Relaxed surfaces of LiCsB2C14 (Pmmm)

Miller indices refer to the conventional cell with roughly a = 5.0 Å, b = 8.7 Å, c = 9.9 Å. A slab's termination, or an adsorbate's site, needn't be the most stable one. Unless it was free, the lattice is the bulk crystal's, which may come from another functional.

A (131) slab (20 B, 140 C, 10 Cs and 10 Li atoms), relaxed in r2SCAN with the first 56 atoms held:
180
Lattice="11.0769 0 0 4.1806 16.0586 0 0 0 28.3876" pbc="T T F"
Cs 2.09 0.905 12.381
Cs 9.719 8.934 12.381
C 8.773 2.928 12.837
B 8.193 4.323 12.849
C 6.471 8.335 12.847
C 9.876 0.339 12.868
C 7.032 6.988 12.857
C 5.318 11.006 12.869
C 4.734 12.343 12.852
B 14.673 15.017 12.867
C 5.381 0.692 13.097
C 3.636 4.74 13.129
C 2.454 7.431 13.076
C 12.967 8.754 13.118
C 11.821 11.412 13.132
C 10.116 15.444 13.133
C 4.186 3.432 13.164
C 11.232 12.725 13.168
Li 6.479 2.79 13.602
Li 3.031 10.819 13.602
C 8.773 2.148 14.04
C 5.907 8.914 14.037
C 9.322 0.84 14.075
C 7.577 4.888 14.108
C 7.024 6.195 14.072
C 5.318 10.226 14.072
C 4.172 12.884 14.086
C 14.685 14.207 14.128
C 3.083 5.241 14.336
B 2.467 6.621 14.338
C 11.821 10.633 14.336
C 10.107 14.651 14.348
B 4.766 1.257 14.356
C 4.186 2.652 14.367
C 12.406 9.295 14.352
C 10.668 13.304 14.358
Cs 10.868 4.675 14.824
Cs 7.42 12.704 14.824
C 9.331 0.054 15.295
B 8.193 2.729 15.31
C 7.577 4.109 15.311
C 6.474 6.698 15.28
B 5.894 8.093 15.292
C 4.734 10.757 15.3
C 4.172 12.105 15.289
C 14.096 14.776 15.312
C 3.083 4.461 15.54
C 11.232 11.201 15.519
C 4.753 0.436 15.611
C 3.636 3.155 15.576
C 1.887 7.201 15.607
C 12.414 8.51 15.572
C 10.668 12.524 15.561
C 9.523 15.182 15.575
Li 4.181 6.56 16.045
Li 11.809 14.589 16.045
C 3.579 9.33 8.222
C 6.959 0.084 8.302
Li 4.457 11.346 8.302
C 6.511 1.242 8.372
C 5.311 4.05 8.429
C 4.77 5.173 8.415
C 13.378 12.076 8.405
C 12.694 13.11 8.548
C 3.701 8.144 8.592
Li 7.674 3.263 8.737
Cs 8.612 13.27 8.838
Cs 11.997 5.161 8.929
C 6.591 10.633 9.046
C 5.321 13.369 9.19
C 10.431 1.582 9.283
C 9.858 2.692 9.284
C 8.618 5.423 9.273
C 8.171 6.611 9.333
C 4.775 14.468 9.438
B 11.321 15.153 9.406
C 5.892 1.824 9.503
C 5.323 3.122 9.493
C 4.19 5.841 9.497
C 6.952 9.51 9.455
B 2.748 9.806 9.511
C 13.257 11.189 9.534
C 11.965 13.801 9.461
C 3.658 7.15 9.552
B 10.494 0.54 10.349
C 8.741 4.596 10.435
C 7.576 7.264 10.421
B 5.993 11.22 10.4
C 5.371 12.577 10.411
C 4.171 15.22 10.381
C 9.302 3.29 10.451
C 7.028 8.571 10.461
C 5.923 0.982 10.687
C 4.72 3.694 10.658
C 4.163 4.999 10.688
C 3.036 7.651 10.749
C 12.54 11.687 10.69
C 11.917 12.965 10.661
C 10.665 15.73 10.688
C 2.536 8.979 10.751
Li 12.896 15.142 11.243
Li 5.306 6.984 11.293
C 9.869 1.124 11.64
C 9.321 2.439 11.631
C 8.185 5.171 11.611
C 7.594 6.459 11.63
C 4.76 13.112 11.609
C 4.18 14.409 11.602
C 6.465 9.121 11.675
C 5.933 10.44 11.687
C 5.376 1.472 11.897
B 4.759 2.851 11.904
C 3.589 5.523 11.916
C 3.007 6.843 11.914
C 12.998 9.552 11.922
C 12.45 10.89 11.911
B 11.217 13.526 11.893
C 10.644 14.931 11.896
C 8.785 0.602 16.517
C 8.212 1.911 16.55
C 7.015 4.605 16.51
C 6.477 5.912 16.477
C 4.7 9.962 16.526
C 3.589 12.678 16.479
C 14.092 13.997 16.518
C 5.267 8.665 16.551
C 4.209 1.027 16.784
C 3.646 2.351 16.781
B 2.462 5.025 16.788
C 1.878 6.417 16.801
C 11.81 9.003 16.776
B 11.192 10.391 16.781
C 10.055 13.045 16.792
C 9.517 14.387 16.762
C 7.602 2.478 17.711
C 7 3.789 17.705
B 5.898 6.502 17.735
C 5.254 7.872 17.739
C 4.118 10.463 17.731
B 3.527 11.86 17.733
C 13.508 14.532 17.748
C 12.98 15.875 17.714
C 8.935 15.001 17.932
C 4.26 0.256 17.969
C 3.103 2.87 18.012
C 2.481 4.125 18.03
C 12.362 6.91 18.002
C 11.779 8.181 17.972
C 9.932 12.259 18.033
C 10.554 10.964 18.064
Li 12.819 10.411 18.535
C 8.215 0.423 18.886
C 7.597 1.68 18.881
C 6.377 4.292 18.913
C 4.655 8.365 18.943
C 4.112 9.653 18.936
C 1.876 4.918 18.96
C 5.885 5.601 18.968
C 13.955 12.43 19.01
C 13.47 13.781 19.02
B 8.935 14.015 18.989
C 12.378 6.025 19.128
B 11.086 8.901 19.066
C 3.825 0.885 19.166
C 3.3 2.069 19.17
C 10.592 10.164 19.23
C 9.241 12.694 19.212
Cs 7.394 10.168 19.275
Cs 5.165 15.279 19.435
Cs 9.254 5.578 19.515
C 5.268 6.366 19.936
C 6.885 2.216 19.977
C 6.35 3.374 19.991
B 12.54 15.568 19.995
C 4.767 7.502 20.069
B 3.516 10.409 20.067
C 13.946 11.607 20.147
C 13.056 14.328 20.266
Li 4.824 2.016 20.658
Cs 11.255 12.224 21.652

A (131) slab (20 B, 140 C, 10 Cs and 10 Li atoms), relaxed in r2SCAN with the first 56 atoms held:
180
Lattice="11.0769 0 0 4.1806 16.0586 0 0 0 28.3876" pbc="T T F"
Cs 2.09 0.905 12.381
Cs 9.719 8.934 12.381
C 8.773 2.928 12.837
B 8.193 4.323 12.849
C 6.471 8.335 12.847
C 9.876 0.339 12.868
C 7.032 6.988 12.857
C 5.318 11.006 12.869
C 4.734 12.343 12.852
B 14.673 15.017 12.867
C 5.381 0.692 13.097
C 3.636 4.74 13.129
C 2.454 7.431 13.076
C 12.967 8.754 13.118
C 11.821 11.412 13.132
C 10.116 15.444 13.133
C 4.186 3.432 13.164
C 11.232 12.725 13.168
Li 6.479 2.79 13.602
Li 3.031 10.819 13.602
C 8.773 2.148 14.04
C 5.907 8.914 14.037
C 9.322 0.84 14.075
C 7.577 4.888 14.108
C 7.024 6.195 14.072
C 5.318 10.226 14.072
C 4.172 12.884 14.086
C 14.685 14.207 14.128
C 3.083 5.241 14.336
B 2.467 6.621 14.338
C 11.821 10.633 14.336
C 10.107 14.651 14.348
B 4.766 1.257 14.356
C 4.186 2.652 14.367
C 12.406 9.295 14.352
C 10.668 13.304 14.358
Cs 10.868 4.675 14.824
Cs 7.42 12.704 14.824
C 9.331 0.054 15.295
B 8.193 2.729 15.31
C 7.577 4.109 15.311
C 6.474 6.698 15.28
B 5.894 8.093 15.292
C 4.734 10.757 15.3
C 4.172 12.105 15.289
C 14.096 14.776 15.312
C 3.083 4.461 15.54
C 11.232 11.201 15.519
C 4.753 0.436 15.611
C 3.636 3.155 15.576
C 1.887 7.201 15.607
C 12.414 8.51 15.572
C 10.668 12.524 15.561
C 9.523 15.182 15.575
Li 4.181 6.56 16.045
Li 11.809 14.589 16.045
C 3.574 9.327 8.222
C 6.961 0.086 8.302
Li 4.454 11.346 8.301
C 6.515 1.245 8.374
C 5.316 4.051 8.427
C 4.771 5.173 8.414
C 13.375 12.076 8.403
C 12.69 13.109 8.547
C 3.697 8.141 8.59
Li 7.678 3.283 8.716
Cs 8.611 13.268 8.831
Cs 11.972 5.176 8.892
C 6.589 10.628 9.05
C 5.321 13.37 9.19
C 10.428 1.581 9.277
C 9.855 2.692 9.285
C 8.615 5.419 9.266
C 8.165 6.61 9.323
C 4.776 14.469 9.438
B 11.318 15.153 9.405
C 5.895 1.827 9.503
C 5.325 3.124 9.494
C 4.187 5.839 9.496
C 6.952 9.502 9.451
B 2.746 9.806 9.51
C 13.254 11.189 9.534
C 11.961 13.801 9.459
C 3.654 7.148 9.551
B 10.495 0.543 10.348
C 8.736 4.597 10.434
C 7.576 7.26 10.421
B 5.991 11.22 10.4
C 5.371 12.577 10.411
C 4.172 15.222 10.381
C 9.298 3.29 10.451
C 7.027 8.567 10.46
C 5.924 0.983 10.687
C 4.72 3.694 10.658
C 4.16 4.998 10.688
C 3.034 7.65 10.748
C 12.538 11.687 10.689
C 11.914 12.964 10.661
C 10.664 15.73 10.687
C 2.535 8.978 10.751
Li 12.895 15.146 11.241
Li 5.309 6.979 11.289
C 9.869 1.125 11.639
C 9.32 2.439 11.631
C 8.184 5.17 11.612
C 7.595 6.459 11.631
C 4.76 13.113 11.609
C 4.181 14.41 11.601
C 6.465 9.12 11.674
C 5.932 10.439 11.686
C 5.376 1.472 11.897
B 4.759 2.851 11.904
C 3.588 5.523 11.916
C 3.006 6.843 11.914
C 12.997 9.552 11.921
C 12.449 10.89 11.91
B 11.216 13.527 11.893
C 10.643 14.931 11.896
C 8.781 0.599 16.516
C 8.207 1.908 16.548
C 7.012 4.603 16.509
C 6.475 5.911 16.477
C 5.267 8.664 16.55
C 4.704 9.964 16.526
C 3.595 12.68 16.48
C 14.096 13.998 16.519
C 4.198 1.022 16.781
C 3.637 2.346 16.778
B 2.463 5.026 16.787
C 1.881 6.418 16.802
C 11.815 9.006 16.777
B 11.196 10.392 16.783
C 10.054 13.044 16.791
C 9.513 14.383 16.761
C 7.593 2.473 17.708
C 6.994 3.785 17.704
B 5.892 6.5 17.734
C 5.252 7.871 17.739
C 4.132 10.47 17.734
B 3.545 11.867 17.739
C 13.513 14.534 17.749
C 12.975 15.871 17.712
C 8.919 14.992 17.928
C 4.234 0.241 17.962
C 3.08 2.864 18.006
C 2.474 4.124 18.028
C 12.369 6.914 18.004
C 11.789 8.186 17.975
C 9.932 12.254 18.033
C 10.563 10.965 18.068
Li 12.833 10.432 18.55
C 8.204 0.415 18.882
C 7.589 1.67 18.877
C 6.373 4.292 18.912
C 4.659 8.368 18.944
C 4.127 9.66 18.94
C 1.873 4.917 18.962
C 5.879 5.6 18.968
C 13.984 12.44 19.019
C 13.483 13.784 19.022
B 8.919 14.005 18.985
C 12.385 6.028 19.13
B 11.102 8.91 19.069
C 3.764 0.86 19.151
C 3.247 2.042 19.152
Cs 7.426 10.127 19.228
C 10.61 10.173 19.243
C 9.229 12.686 19.207
Cs 9.257 5.615 19.441
Cs 5.241 15.003 19.57
C 5.267 6.365 19.938
C 6.89 2.22 19.973
C 6.359 3.375 19.991
B 12.54 15.566 19.996
C 4.77 7.503 20.069
B 3.549 10.427 20.069
C 13.987 11.63 20.171
C 13.074 14.335 20.269
Li 4.807 2.011 20.616
Cs 11.273 12.228 21.646

A (001) slab (8 B, 56 C, 4 Cs and 4 Li atoms), relaxed in r2SCAN with the first 20 atoms held:
72
Lattice="5.0461 0 0 0 8.7332 0 0 0 33.1103" pbc="T T F"
Cs 0 0 15.06
Cs 2.523 4.367 15.06
C 1.312 0.717 18.085
C 3.734 0.717 18.085
B 0 1.466 18.065
C 2.523 1.458 18.087
C 2.523 2.909 18.077
C 0 2.966 18.051
C 1.266 3.65 18.065
C 3.78 3.65 18.065
C 1.266 5.084 18.065
C 3.78 5.084 18.065
C 0 5.768 18.051
C 2.523 5.825 18.077
B 0 7.267 18.065
C 2.523 7.275 18.087
C 1.312 8.016 18.085
C 3.734 8.016 18.085
Li 0 0 19.99
Li 2.523 4.367 19.99
C 1.319 0.713 8.248
C 3.727 0.713 8.248
B 0 1.464 8.205
C 2.523 1.452 8.247
C 2.523 2.912 8.209
C 0 2.967 8.199
C 1.268 3.646 8.19
C 3.778 3.646 8.19
C 1.268 5.088 8.19
C 3.778 5.088 8.19
C 0 5.767 8.199
C 2.523 5.822 8.209
B 0 7.269 8.205
C 2.523 7.281 8.247
C 1.319 8.02 8.248
C 3.727 8.02 8.248
Li 0 0 10.099
Li 2.523 4.367 10.055
C 1.313 0.717 12.046
C 3.733 0.717 12.046
C 2.523 1.456 12.044
C 2.523 2.91 12.049
C 2.523 5.823 12.049
C 2.523 7.277 12.044
C 1.313 8.016 12.046
C 3.733 8.016 12.046
B 0 1.466 12.06
C 0 2.966 12.075
C 1.267 3.649 12.06
C 3.779 3.649 12.06
C 1.267 5.084 12.06
C 3.779 5.084 12.06
C 0 5.767 12.075
B 0 7.267 12.06
C 1.311 0.717 21.917
C 3.735 0.717 21.917
B 0 1.466 21.933
C 2.523 1.458 21.919
C 2.523 2.908 21.921
C 0 2.966 21.946
C 1.265 3.65 21.928
C 3.781 3.65 21.928
C 1.265 5.084 21.928
C 3.781 5.084 21.928
C 0 5.767 21.946
C 2.523 5.825 21.921
B 0 7.267 21.933
C 2.523 7.275 21.919
C 1.311 8.016 21.917
C 3.735 8.016 21.917
Cs 0 0 24.866
Cs 2.523 4.367 24.867

A (112) slab (16 B, 112 C, 8 Cs and 8 Li atoms), relaxed in r2SCAN with the first 56 atoms held:
144
Lattice="10.0862 0 0 5.0491 13.1755 0 0 0 29.1012" pbc="T T F"
C 6.285 2.541 12.234
C 1.269 2.557 12.185
C 3.781 2.567 12.193
B 8.831 2.555 12.188
C 10.13 2.047 12.74
C 2.51 2.081 12.722
C 5.037 2.093 12.743
C 7.526 2.065 12.771
Li 2.519 4.482 12.916
Li 7.562 4.482 12.916
Cs 5.043 11.07 12.916
Cs 10.086 11.07 12.916
C 4.994 6.918 13.091
C 7.597 6.899 13.06
C 10.086 6.871 13.088
C 12.613 6.883 13.109
C 3.768 6.407 13.646
B 6.292 6.41 13.643
C 8.839 6.423 13.597
C 11.342 6.397 13.638
C 2.469 1.117 13.789
C 7.562 1.126 13.835
C 10.088 1.103 13.825
C 5.073 1.15 13.804
C 6.314 0.674 14.34
C 1.244 0.628 14.362
B 3.768 0.63 14.36
C 8.818 0.637 14.371
C 3.781 5.43 14.73
B 8.831 5.437 14.741
C 11.355 5.439 14.739
C 6.285 5.392 14.761
C 5.037 4.941 15.267
C 7.526 4.917 15.298
C 10.13 4.949 15.312
C 2.51 4.963 15.276
C 6.306 12.845 15.463
C 8.809 12.819 15.504
B 11.356 12.832 15.458
C 13.88 12.835 15.455
C 10.051 12.343 16.041
C 12.654 12.325 16.01
C 5.035 12.359 15.992
C 7.562 12.371 16.013
Li 5.037 1.584 16.186
Li 10.08 1.584 16.186
Cs 7.562 8.172 16.186
Cs 12.605 8.172 16.186
C 5.073 4.001 16.33
C 2.469 4.02 16.361
C 7.562 3.973 16.358
C 10.088 3.985 16.379
B 3.768 3.512 16.913
C 6.314 3.526 16.867
C 8.818 3.5 16.908
C 11.33 3.509 16.916
Cs 2.794 1.32 8.586
Li 4.907 7.238 8.559
Cs 7.7 1.43 8.826
C 6.298 11.748 8.795
C 8.777 11.67 8.835
C 11.258 11.861 8.833
Li 7.691 7.436 8.944
B 13.86 11.455 8.932
C 3.809 5.715 9.146
C 8.748 5.765 9.139
C 5.136 11.042 9.15
C 7.536 11.114 9.148
C 10.056 11.162 9.137
C 6.273 5.792 9.245
C 12.465 11.237 9.164
B 11.343 5.436 9.297
C 2.624 5.097 9.599
C 9.957 5.163 9.557
C 5.032 5.171 9.664
C 7.535 5.213 9.657
C 7.516 9.874 9.95
C 10.134 9.92 9.892
C 5.05 9.837 9.992
C 12.613 9.962 9.983
C 6.291 9.313 10.449
B 8.834 9.293 10.364
C 3.781 9.357 10.449
C 11.373 9.402 10.351
C 2.526 4.038 10.624
C 4.998 4.085 10.613
C 7.597 4.141 10.611
C 10.077 4.093 10.59
C 3.772 3.552 11.134
B 6.298 3.565 11.131
C 8.84 3.623 11.093
C 11.34 3.559 11.117
C 8.815 8.234 11.449
B 11.357 8.295 11.416
C 3.787 8.33 11.479
C 6.298 8.303 11.478
C 7.566 7.82 11.99
C 10.053 7.778 11.994
C 12.651 7.834 12.03
C 5.031 7.851 12.007
C 4.997 11.408 17.071
C 10.082 11.422 17.111
C 12.617 11.391 17.094
C 7.595 11.464 17.107
C 11.35 10.939 17.623
C 13.861 10.912 17.622
B 6.291 10.947 17.685
C 8.833 11.008 17.652
C 3.759 2.443 18.008
C 1.259 2.508 17.984
B 6.301 2.502 17.97
C 8.827 2.514 17.967
C 5.002 1.926 18.49
C 2.522 1.974 18.511
C 7.601 1.982 18.488
C 10.072 2.029 18.477
B 8.814 9.949 18.737
C 11.357 9.929 18.652
C 13.867 9.885 18.652
C 6.275 9.84 18.75
C 5.034 9.28 19.118
C 12.598 9.405 19.109
C 7.514 9.322 19.209
C 10.132 9.368 19.152
C 5.063 0.854 19.444
C 7.567 0.895 19.437
C 2.642 0.904 19.544
C 9.974 0.97 19.502
B 1.256 0.631 19.804
C 6.326 0.275 19.856
C 5.183 8.005 19.937
C 3.85 0.301 19.962
C 8.789 0.352 19.955
C 7.591 8.08 19.964
C 10.112 8.128 19.953
C 12.512 8.2 19.951
B 3.788 7.787 20.169
Li 9.957 11.806 20.157
Cs 4.899 4.636 20.276
C 6.39 7.381 20.268
C 11.35 7.494 20.306
C 8.871 7.572 20.266
Cs 9.805 4.746 20.515
Li 12.741 12.004 20.542

A (112) slab (16 B, 112 C, 8 Cs and 8 Li atoms), relaxed in r2SCAN with the first 56 atoms held:
144
Lattice="10.0862 0 0 5.0491 13.1755 0 0 0 29.1012" pbc="T T F"
C 6.285 2.541 12.234
C 1.269 2.557 12.185
C 3.781 2.567 12.193
B 8.831 2.555 12.188
C 10.13 2.047 12.74
C 2.51 2.081 12.722
C 5.037 2.093 12.743
C 7.526 2.065 12.771
Li 2.519 4.482 12.916
Li 7.562 4.482 12.916
Cs 5.043 11.07 12.916
Cs 10.086 11.07 12.916
C 4.994 6.918 13.091
C 7.597 6.899 13.06
C 10.086 6.871 13.088
C 12.613 6.883 13.109
C 3.768 6.407 13.646
B 6.292 6.41 13.643
C 8.839 6.423 13.597
C 11.342 6.397 13.638
C 2.469 1.117 13.789
C 7.562 1.126 13.835
C 10.088 1.103 13.825
C 5.073 1.15 13.804
C 6.314 0.674 14.34
C 1.244 0.628 14.362
B 3.768 0.63 14.36
C 8.818 0.637 14.371
C 3.781 5.43 14.73
B 8.831 5.437 14.741
C 11.355 5.439 14.739
C 6.285 5.392 14.761
C 5.037 4.941 15.267
C 7.526 4.917 15.298
C 10.13 4.949 15.312
C 2.51 4.963 15.276
C 6.306 12.845 15.463
C 8.809 12.819 15.504
B 11.356 12.832 15.458
C 13.88 12.835 15.455
C 10.051 12.343 16.041
C 12.654 12.325 16.01
C 5.035 12.359 15.992
C 7.562 12.371 16.013
Li 5.037 1.584 16.186
Li 10.08 1.584 16.186
Cs 7.562 8.172 16.186
Cs 12.605 8.172 16.186
C 5.073 4.001 16.33
C 2.469 4.02 16.361
C 7.562 3.973 16.358
C 10.088 3.985 16.379
B 3.768 3.512 16.913
C 6.314 3.526 16.867
C 8.818 3.5 16.908
C 11.33 3.509 16.916
Cs 2.789 1.317 8.587
Li 4.897 7.332 8.728
Cs 7.698 1.423 8.826
C 8.778 11.671 8.835
C 6.297 11.753 8.796
C 11.26 11.862 8.829
Li 7.697 7.451 8.931
B 13.861 11.463 8.937
C 7.536 11.117 9.146
C 10.057 11.165 9.135
C 3.811 5.749 9.184
C 8.748 5.777 9.155
C 5.137 11.05 9.156
C 12.465 11.24 9.164
B 11.343 5.451 9.311
C 6.273 5.82 9.279
C 2.625 5.117 9.618
C 9.957 5.171 9.566
C 5.033 5.193 9.689
C 7.536 5.225 9.674
C 10.134 9.926 9.896
C 5.051 9.842 9.995
C 7.517 9.879 9.951
C 12.614 9.965 9.985
B 8.834 9.3 10.369
C 11.373 9.405 10.353
C 6.291 9.317 10.451
C 3.78 9.36 10.45
C 2.526 4.047 10.63
C 4.997 4.092 10.619
C 7.598 4.142 10.612
C 10.077 4.099 10.596
C 3.772 3.557 11.138
B 6.297 3.563 11.13
C 8.84 3.624 11.093
C 11.34 3.564 11.121
B 11.357 8.298 11.418
C 8.815 8.239 11.453
C 3.787 8.332 11.481
C 6.299 8.306 11.481
C 7.566 7.823 11.992
C 10.053 7.782 11.996
C 12.65 7.837 12.031
C 5.031 7.854 12.009
C 4.998 11.405 17.07
C 10.082 11.419 17.109
C 12.617 11.388 17.093
C 7.595 11.46 17.105
C 11.349 10.936 17.62
C 13.861 10.91 17.62
C 8.833 11.003 17.648
B 6.291 10.944 17.683
C 3.759 2.443 18.008
C 1.259 2.503 17.98
B 6.302 2.503 17.971
C 8.827 2.509 17.963
C 5.001 1.925 18.489
C 2.522 1.968 18.505
C 7.602 1.975 18.482
C 10.073 2.02 18.472
C 6.275 9.837 18.749
B 8.814 9.942 18.732
C 11.357 9.925 18.65
C 13.868 9.882 18.651
C 5.034 9.278 19.116
C 12.597 9.4 19.106
C 7.514 9.316 19.205
C 10.131 9.363 19.15
C 5.063 0.841 19.428
C 7.566 0.873 19.412
C 2.642 0.896 19.535
C 9.974 0.95 19.484
C 6.326 0.246 19.822
B 1.256 0.616 19.79
C 3.851 0.289 19.946
C 8.788 0.318 19.917
C 5.183 8.002 19.937
C 12.511 8.192 19.945
C 7.591 8.077 19.966
C 10.112 8.126 19.955
B 3.787 7.779 20.164
Li 9.951 11.791 20.17
Cs 4.901 4.644 20.275
C 6.388 7.38 20.272
C 11.35 7.489 20.305
C 8.87 7.571 20.266
Li 12.751 11.91 20.373
Cs 9.81 4.75 20.514

A (111) slab (12 B, 84 C, 6 Cs and 6 Li atoms), relaxed in r2SCAN with the first 46 atoms held:
108
Lattice="10.0862 0 0 2.5245 10.7854 0 0 0 28.5891" pbc="T T F"
C 1.257 3.431 12.189
C 3.76 3.419 12.236
B 6.307 3.418 12.188
C 8.83 3.42 12.185
Li 5.037 5.475 12.297
Li 10.08 5.475 12.297
B 3.768 7.533 12.407
C 6.314 7.532 12.358
C 8.818 7.519 12.405
C 11.33 7.531 12.41
C 10.072 3.129 12.841
C 2.513 3.146 12.857
C 5.001 3.128 12.892
C 7.605 3.101 12.868
B 6.307 6.938 13.748
C 8.83 6.94 13.744
C 11.343 6.928 13.739
C 3.76 6.902 13.78
C 10.031 2.534 14.15
C 7.564 2.532 14.189
C 2.548 2.569 14.154
C 5.037 2.556 14.191
Cs 5.037 9.983 14.295
Cs 10.08 9.983 14.295
C 2.513 6.625 14.398
C 5.001 6.612 14.436
C 7.605 6.647 14.439
C 10.072 6.649 14.4
B 1.243 2.242 14.841
C 8.806 2.241 14.845
C 3.79 2.279 14.809
C 6.293 2.253 14.85
C 5.037 6.034 15.732
C 2.548 6.053 15.697
C 7.564 6.052 15.749
C 10.031 6.079 15.721
C 1.236 1.649 16.231
B 3.782 1.648 16.183
C 6.306 1.65 16.179
C 8.818 1.661 16.184
Li 2.513 3.705 16.292
Li 7.556 3.705 16.292
C 6.293 5.749 16.4
C 3.79 5.762 16.353
C 8.806 5.761 16.405
B 11.329 5.763 16.401
Li 5.019 7.256 7.805
B 8.83 6.075 8.844
C 3.761 6.043 9.112
C 6.278 6.056 9.092
C 11.364 6.068 9.117
C 7.543 5.346 9.174
C 5.033 5.352 9.228
C 10.116 5.35 9.211
C 2.497 5.35 9.256
B 8.832 7.599 9.496
C 3.763 7.389 9.669
C 6.276 7.392 9.657
C 11.366 7.39 9.678
C 5.088 4.231 10.116
C 2.458 4.25 10.163
C 7.569 4.331 10.177
C 10.073 4.343 10.223
C 2.504 7.775 10.281
C 5.034 7.76 10.263
C 7.539 7.829 10.254
C 10.119 7.832 10.279
Cs 5.175 0.718 10.55
Cs 10.13 0.716 10.675
B 3.773 3.856 10.787
C 6.328 3.929 10.759
C 1.234 3.953 10.844
C 8.814 3.962 10.832
C 7.564 7.734 11.684
C 10.077 7.736 11.712
C 2.464 7.805 11.717
C 5.081 7.798 11.692
C 5.086 1.249 16.802
C 2.473 1.273 16.845
C 7.547 1.32 16.785
C 10.08 1.277 16.818
B 3.778 5.195 17.75
C 6.307 5.237 17.745
C 1.237 5.163 17.814
C 8.819 5.225 17.762
C 0.132 0.385 18.028
C 2.541 0.372 17.979
C 5.058 0.371 17.959
C 7.455 0.488 17.996
B 8.828 0.243 18.346
C 5.083 4.986 18.438
C 7.549 4.992 18.406
C 6.329 10.693 18.437
C 2.475 4.909 18.476
C 10.078 4.965 18.455
C 3.862 10.64 18.539
C 8.808 10.7 18.549
Cs 2.468 7.997 19.444
C 7.453 4.515 19.801
C 5.05 4.554 19.81
Cs 7.32 8.183 19.763
C 2.561 4.512 19.878
C 10.203 4.52 19.885
B 8.817 4.367 20.229
C 1.33 4.348 20.542
C 3.824 4.336 20.528
C 6.264 4.306 20.535
Li 5.017 3.689 21.984

A (110) slab (12 B, 84 C, 6 Cs and 6 Li atoms), relaxed in r2SCAN with the first 36 atoms held:
108
Lattice="9.8607 0 0 0 10.0862 0 0 0 28.7581" pbc="T T F"
Li 0 2.525 12.559
Cs 4.93 2.525 12.559
Li 0 7.568 12.559
Cs 4.93 7.568 12.559
B 1.925 1.255 13.293
B 7.935 1.255 13.293
C 1.905 3.802 13.337
C 7.956 3.802 13.337
C 1.912 6.305 13.289
C 7.948 6.305 13.289
C 1.925 8.817 13.289
C 7.935 8.817 13.289
C 1.903 5.049 14.014
C 7.958 5.049 14.014
C 1.925 7.576 14.006
C 7.935 7.576 14.006
C 1.939 10.043 14.043
C 7.922 10.043 14.043
C 1.905 2.56 14.054
C 7.956 2.56 14.054
C 1.905 5.013 15.434
C 7.956 5.013 15.434
C 1.939 7.617 15.445
C 7.922 7.617 15.445
C 1.903 2.525 15.473
C 7.958 2.525 15.473
C 1.925 10.084 15.481
C 7.935 10.084 15.481
C 1.912 1.268 16.199
C 7.948 1.268 16.199
C 1.905 3.772 16.151
C 7.956 3.772 16.151
B 1.925 6.319 16.195
B 7.935 6.319 16.195
C 1.925 8.842 16.198
C 7.935 8.842 16.198
Li 0 2.584 7.998
Li 0 5.114 8.006
Cs 4.93 5.487 8.385
Cs 4.93 0.936 8.779
C 1.614 3.807 8.91
C 8.247 3.807 8.91
C 1.399 1.265 9.02
C 8.462 1.265 9.02
C 1.472 6.318 9.013
C 8.389 6.318 9.013
B 0.862 8.814 9.178
B 8.999 8.814 9.178
C 1.712 2.55 9.604
C 8.149 2.55 9.604
C 1.745 5.048 9.642
C 8.116 5.048 9.642
C 1.507 0.058 9.677
C 8.354 0.058 9.677
C 1.532 7.509 9.707
C 8.329 7.509 9.707
C 1.888 2.477 11.05
C 7.973 2.477 11.05
C 1.897 5.094 11.087
C 7.964 5.094 11.087
C 1.855 7.571 11.127
C 8.006 7.571 11.127
C 1.865 10.081 11.088
C 7.996 10.081 11.088
C 1.932 1.241 11.762
C 7.929 1.241 11.762
B 1.926 3.788 11.818
B 7.935 3.788 11.818
C 1.915 6.322 11.831
C 7.946 6.322 11.831
C 1.9 8.834 11.836
C 7.961 8.834 11.836
Li 0 5.013 16.912
Li 0 10.071 16.884
Cs 4.93 0.276 17.122
C 1.938 1.252 17.64
C 7.923 1.252 17.64
B 2.054 3.79 17.658
B 7.807 3.79 17.658
C 1.999 6.339 17.709
C 7.862 6.339 17.709
C 1.941 8.828 17.652
C 7.919 8.828 17.652
C 1.833 0.004 18.362
C 8.027 0.004 18.362
C 1.943 2.471 18.383
C 7.917 2.471 18.383
C 1.953 5.11 18.425
C 7.908 5.11 18.425
C 1.864 7.579 18.403
C 7.997 7.579 18.403
Cs 4.93 5.969 19.621
C 1.336 0.05 19.696
C 8.525 0.05 19.696
C 1.311 2.513 19.66
C 8.55 2.513 19.66
C 1.309 5.063 19.701
C 8.552 5.063 19.701
C 1.345 7.547 19.731
C 8.516 7.547 19.731
C 0.702 3.784 20.045
C 9.159 3.784 20.045
C 0.719 1.301 20.079
C 9.141 1.301 20.079
C 0.72 6.289 20.112
C 9.14 6.289 20.112
B 0.822 8.848 20.321
B 9.038 8.848 20.321
